Relaxed surfaces of AlAg2 (Cmcm)

Miller indices refer to the conventional cell with roughly a = 8.6 Å, b = 5.0 Å, c = 4.6 Å. A slab's termination, or an adsorbate's site, needn't be the most stable one. Unless it was free, the lattice is the bulk crystal's, which may come from another functional.

A (010) slab (16 Ag and 8 Al atoms), relaxed in r2SCAN with the first 12 atoms held:
24
Lattice="4.591 0 0 0 8.8299 0 0 0 22.3592" pbc="T T F"
Al 3.443 4.415 9.631
Ag 3.443 1.416 9.663
Ag 3.443 7.414 9.663
Al 1.148 0 10.297
Ag 1.148 2.999 10.266
Ag 1.148 5.831 10.266
Al 3.443 0 12.062
Ag 3.443 2.999 12.094
Ag 3.443 5.831 12.094
Ag 1.148 1.416 12.696
Al 1.148 4.415 12.728
Ag 1.148 7.414 12.696
Al 3.443 0 7.312
Ag 3.443 2.989 7.318
Ag 3.443 5.84 7.318
Ag 1.148 1.416 7.732
Ag 1.148 7.414 7.732
Al 1.148 4.415 7.778
Ag 3.443 1.416 14.627
Al 3.443 4.415 14.582
Ag 3.443 7.414 14.627
Al 1.148 0 15.047
Ag 1.148 2.989 15.041
Ag 1.148 5.84 15.041

A (010) slab (16 Ag and 8 Al atoms), relaxed in r2SCAN with the first 12 atoms held:
24
Lattice="4.591 0 0 0 8.8299 0 0 0 22.3592" pbc="T T F"
Al 3.443 0 6.062
Ag 3.443 2.989 6.068
Ag 3.443 5.84 6.068
Ag 1.148 1.416 6.482
Al 1.148 4.415 6.528
Ag 1.148 7.414 6.482
Ag 3.443 1.416 8.413
Al 3.443 4.415 8.381
Ag 3.443 7.414 8.413
Al 1.148 0 9.047
Ag 1.148 2.999 9.016
Ag 1.148 5.831 9.016
Al 3.443 0 10.888
Ag 3.443 3.002 10.869
Ag 3.443 5.827 10.869
Ag 1.148 1.42 11.38
Al 1.148 4.415 11.447
Ag 1.148 7.41 11.38
Al 3.443 4.415 13.34
Ag 3.443 1.419 13.383
Ag 3.443 7.411 13.383
Al 1.148 0 13.751
Ag 1.148 2.986 13.754
Ag 1.148 5.843 13.754

A (010) slab with H2O added as an adsorbate (32 Ag, 16 Al, 2 H and 1 O atoms), relaxed in r2SCAN with the first 24 atoms held:
51
Lattice="-9.182 0 0 -4.591 -8.8299 0 0 0 22.3592" pbc="T T F"
Ag -10.33 -5.84 6.068
Ag -5.739 -5.84 6.068
Ag -10.33 -2.989 6.068
Ag -5.739 -2.989 6.068
Al -5.739 0 6.062
Al -1.148 0 6.062
Ag -12.625 -7.414 6.482
Ag -8.034 -7.414 6.482
Al -8.034 -4.415 6.528
Al -3.443 -4.415 6.528
Ag -8.034 -1.416 6.482
Ag -3.443 -1.416 6.482
Ag -10.33 -7.414 8.413
Ag -5.739 -7.414 8.413
Al -10.33 -4.415 8.381
Al -5.739 -4.415 8.381
Ag -5.739 -1.416 8.413
Ag -1.148 -1.416 8.413
Ag -8.034 -5.831 9.016
Ag -3.443 -5.831 9.016
Ag -8.034 -2.999 9.016
Ag -3.443 -2.999 9.016
Al -8.034 0 9.047
Al -3.443 0 9.047
Ag -10.338 -5.821 10.866
Ag -5.731 -5.83 10.873
Ag -10.322 -3 10.873
Ag -5.747 -3.009 10.866
Al -5.732 0 10.88
Al -1.154 0 10.88
Ag -12.624 -7.422 11.419
Ag -8.034 -7.405 11.383
Ag -8.033 -1.408 11.419
Ag -3.443 -1.425 11.383
Al -8.036 -4.43 11.458
Al -3.445 -4.4 11.458
Ag -10.346 -7.414 13.364
Ag -5.736 -7.42 13.389
Al -10.337 -4.415 13.367
Al -5.746 -4.415 13.367
Ag -5.755 -1.416 13.364
Ag -1.145 -1.41 13.389
Al -3.455 0 13.747
Ag -8.042 -5.857 13.775
Ag -3.45 -5.83 13.77
Ag -8.041 -3 13.77
Ag -3.451 -2.972 13.775
Al -8.066 0 13.925
O -7.748 0 15.936
H -11.782 -8.057 16.122
H -7.191 -0.773 16.122

A (010) slab with H2O added as an adsorbate (32 Ag, 16 Al, 2 H and 1 O atoms), relaxed in r2SCAN with the first 24 atoms held:
51
Lattice="-9.182 0 0 -4.591 -8.8299 0 0 0 22.3592" pbc="T T F"
Ag -10.33 -5.84 6.068
Ag -5.739 -5.84 6.068
Ag -10.33 -2.989 6.068
Ag -5.739 -2.989 6.068
Al -5.739 0 6.062
Al -1.148 0 6.062
Ag -12.625 -7.414 6.482
Ag -8.034 -7.414 6.482
Al -8.034 -4.415 6.528
Al -3.443 -4.415 6.528
Ag -8.034 -1.416 6.482
Ag -3.443 -1.416 6.482
Ag -10.33 -7.414 8.413
Ag -5.739 -7.414 8.413
Al -10.33 -4.415 8.381
Al -5.739 -4.415 8.381
Ag -5.739 -1.416 8.413
Ag -1.148 -1.416 8.413
Ag -8.034 -5.831 9.016
Ag -3.443 -5.831 9.016
Ag -8.034 -2.999 9.016
Ag -3.443 -2.999 9.016
Al -8.034 0 9.047
Al -3.443 0 9.047
Ag -10.341 -5.824 10.866
Ag -5.726 -5.819 10.872
Ag -10.327 -3.01 10.863
Ag -5.742 -3.008 10.86
Al -5.735 -0.004 10.895
Al -1.151 -0.003 10.89
Ag -12.626 -7.419 11.383
Ag -8.033 -7.4 11.367
Al -8.03 -4.415 11.449
Ag -8.033 -1.432 11.376
Ag -3.443 -1.441 11.421
Al -3.445 -4.374 11.495
Al -10.316 -4.437 13.337
Ag -10.336 -7.419 13.383
Ag -5.736 -7.418 13.385
Al -5.751 -4.419 13.361
Ag -5.737 -1.423 13.372
Ag -1.152 -1.414 13.362
Al -8.042 -8.794 13.72
Al -8.034 -0.018 13.742
Ag -3.445 -5.855 13.753
Ag -8.033 -5.849 13.766
Ag -8.044 -2.987 13.77
Ag -3.447 -3.008 13.853
H -2.146 -2.225 16.268
O -2.947 -2.757 16.355
H -2.626 -3.635 16.588

A (010) slab with NH3 added as an adsorbate (32 Ag, 16 Al, 3 H and 1 N atoms), relaxed in r2SCAN with the first 24 atoms held:
52
Lattice="-9.182 0 0 -4.591 -8.8299 0 0 0 22.3592" pbc="T T F"
Ag -10.33 -5.84 6.068
Ag -5.739 -5.84 6.068
Ag -10.33 -2.989 6.068
Ag -5.739 -2.989 6.068
Al -5.739 0 6.062
Al -1.148 0 6.062
Ag -12.625 -7.414 6.482
Ag -8.034 -7.414 6.482
Al -8.034 -4.415 6.528
Al -3.443 -4.415 6.528
Ag -8.034 -1.416 6.482
Ag -3.443 -1.416 6.482
Ag -10.33 -7.414 8.413
Ag -5.739 -7.414 8.413
Al -10.33 -4.415 8.381
Al -5.739 -4.415 8.381
Ag -5.739 -1.416 8.413
Ag -1.148 -1.416 8.413
Ag -8.034 -5.831 9.016
Ag -3.443 -5.831 9.016
Ag -8.034 -2.999 9.016
Ag -3.443 -2.999 9.016
Al -8.034 0 9.047
Al -3.443 0 9.047
Ag -10.339 -5.826 10.87
Ag -5.73 -5.826 10.87
Ag -10.321 -3.003 10.87
Ag -5.748 -3.004 10.87
Al -5.731 0 10.873
Al -1.156 0 10.874
Ag -12.625 -7.426 11.428
Ag -8.035 -7.406 11.385
Ag -8.034 -1.404 11.428
Ag -3.444 -1.424 11.385
Al -8.034 -4.437 11.456
Al -3.443 -4.393 11.456
Ag -10.341 -7.42 13.379
Ag -5.726 -7.42 13.376
Al -10.328 -4.413 13.368
Al -5.737 -4.417 13.368
Ag -5.75 -1.41 13.379
Ag -1.135 -1.41 13.376
Ag -8.033 -5.864 13.778
Ag -3.44 -5.819 13.759
Ag -8.031 -3.011 13.759
Ag -3.442 -2.966 13.778
Al -3.441 0 13.754
Al -8.033 0 13.953
N -8.047 0 16.016
H -13.12 -8.008 16.368
H -8.529 -0.822 16.368
H -7.099 0 16.382

A (010) slab with NH3 added as an adsorbate (32 Ag, 16 Al, 3 H and 1 N atoms), relaxed in r2SCAN with the first 24 atoms held:
52
Lattice="-9.182 0 0 -4.591 -8.8299 0 0 0 22.3592" pbc="T T F"
Ag -10.33 -5.84 6.068
Ag -5.739 -5.84 6.068
Ag -10.33 -2.989 6.068
Ag -5.739 -2.989 6.068
Al -5.739 0 6.062
Al -1.148 0 6.062
Ag -12.625 -7.414 6.482
Ag -8.034 -7.414 6.482
Al -8.034 -4.415 6.528
Al -3.443 -4.415 6.528
Ag -8.034 -1.416 6.482
Ag -3.443 -1.416 6.482
Ag -10.33 -7.414 8.413
Ag -5.739 -7.414 8.413
Al -10.33 -4.415 8.381
Al -5.739 -4.415 8.381
Ag -5.739 -1.416 8.413
Ag -1.148 -1.416 8.413
Ag -8.034 -5.831 9.016
Ag -3.443 -5.831 9.016
Ag -8.034 -2.999 9.016
Ag -3.443 -2.999 9.016
Al -8.034 0 9.047
Al -3.443 0 9.047
Ag -10.35 -5.822 10.869
Ag -5.719 -5.822 10.869
Ag -10.326 -3.011 10.859
Ag -5.743 -3.011 10.859
Al -5.733 -0.005 10.891
Al -1.154 -0.005 10.891
Ag -12.625 -7.429 11.381
Ag -8.034 -7.395 11.355
Al -8.035 -4.417 11.443
Ag -3.443 -1.452 11.44
Ag -8.035 -1.436 11.37
Al -3.443 -4.348 11.524
Al -10.311 -4.439 13.344
Al -5.758 -4.44 13.344
Ag -10.337 -7.423 13.386
Ag -5.733 -7.424 13.386
Ag -5.734 -1.424 13.361
Ag -1.153 -1.424 13.362
Al -8.035 -8.773 13.695
Ag -3.444 -5.872 13.746
Al -8.035 -0.031 13.74
Ag -8.035 -5.853 13.764
Ag -8.035 -2.989 13.766
Ag -3.444 -3.033 13.899
N -3.451 -2.746 16.272
H -4.289 -2.257 16.563
H -2.648 -2.201 16.564
H -3.42 -3.637 16.751
